Relaxed point defects in ZnGeO3 (R3c)

Each is one defect in a periodic cell, named by the atoms that it adds and removes. Nearby atoms may have rearranged, and its site needn't be the most stable one. Unless it was free, the lattice is the bulk crystal's, which may come from another functional.

One interstitial Li atom (Ge16LiO48Zn16, charge +1), relaxed in r2SCAN:
81
Lattice="-5.0162 -8.6884 0 -10.0325 0 0 -5.0162 -2.8961 -8.7007" pbc="T T T"
Zn -15.049 -11.574 -8.683
Zn -17.547 -7.246 -8.685
Zn -12.552 -7.247 -8.683
Ge -17.549 -10.129 -7.994
Ge -12.554 -10.134 -7.996
Ge -15.047 -5.806 -7.994
Ge -10.035 -5.794 -7.819
O -9.141 -10.343 -7.083
O -14.422 -4.297 -7.082
O -6.546 -2.744 -7.081
O -14.142 -10.38 -7.015
O -11.958 -8.659 -6.997
O -16.968 -8.635 -7.014
O -14.047 -7.059 -7.012
O -9.025 -7.064 -6.955
O -11.642 -6.034 -6.956
O -6.594 -6.03 -6.999
O -9.438 -4.284 -6.956
O -11.555 -2.696 -6.996
Zn -15.051 -8.692 -6.552
Zn -10.05 -8.683 -6.522
Zn -7.523 -4.363 -6.522
Zn -12.53 -4.335 -6.521
Ge -5.019 -2.898 -6.015
Ge -7.515 -7.251 -5.774
Ge -12.555 -7.247 -5.774
Ge -10.031 -2.883 -5.773
O -10.613 -10.131 -4.865
O -5.982 -4.128 -4.867
O -13.495 -3.12 -4.87
O -15.637 -10.079 -4.831
O -13.548 -8.503 -4.828
O -8.521 -8.526 -4.817
O -15.96 -7.484 -4.829
O -10.945 -7.489 -4.829
O -13.155 -5.734 -4.817
O -8.107 -5.733 -4.832
O -11.041 -4.156 -4.828
O -8.42 -3.118 -4.816
Zn -12.532 -10.116 -4.391
Zn -5.039 -5.799 -4.392
Zn -12.525 -1.467 -4.392
Zn -10.031 -5.795 -4.341
Li -4.999 -2.91 -3.778
Ge -15.05 -8.69 -3.619
Ge -10.025 -8.693 -3.612
Ge -12.545 -4.353 -3.611
Ge -7.528 -4.337 -3.611
O -11.627 -8.944 -2.672
O -6.625 -8.927 -2.665
O -14.454 -7.183 -2.663
O -9.436 -7.193 -2.664
O -11.545 -5.614 -2.662
O -6.512 -5.598 -2.671
O -9.125 -4.578 -2.665
O -4.145 -4.496 -2.656
O -6.844 -2.856 -2.653
O -11.965 -2.842 -2.673
O -9.03 -1.272 -2.661
O -4.07 -1.34 -2.654
Zn -12.535 -7.252 -2.2
Zn -7.522 -7.23 -2.202
Zn -10.046 -2.901 -2.201
Zn -5.021 -2.892 -1.714
Ge -5.012 -5.789 -1.452
Ge -7.528 -1.453 -1.451
Ge -2.513 -1.446 -1.452
Ge -10.033 -5.794 -1.445
O -13.129 -8.625 -0.515
O -8.141 -8.634 -0.515
O -11.029 -7.059 -0.491
O -6.029 -7.056 -0.516
O -13.441 -6.009 -0.512
O -8.438 -6.023 -0.491
O -10.631 -4.293 -0.493
O -8.516 -2.733 -0.512
O -10.941 -1.695 -0.514
O -5.604 -4.328 -0.389
O -3.481 -2.687 -0.39
O -5.968 -1.67 -0.386
Zn -15.05 -8.69 -0.189
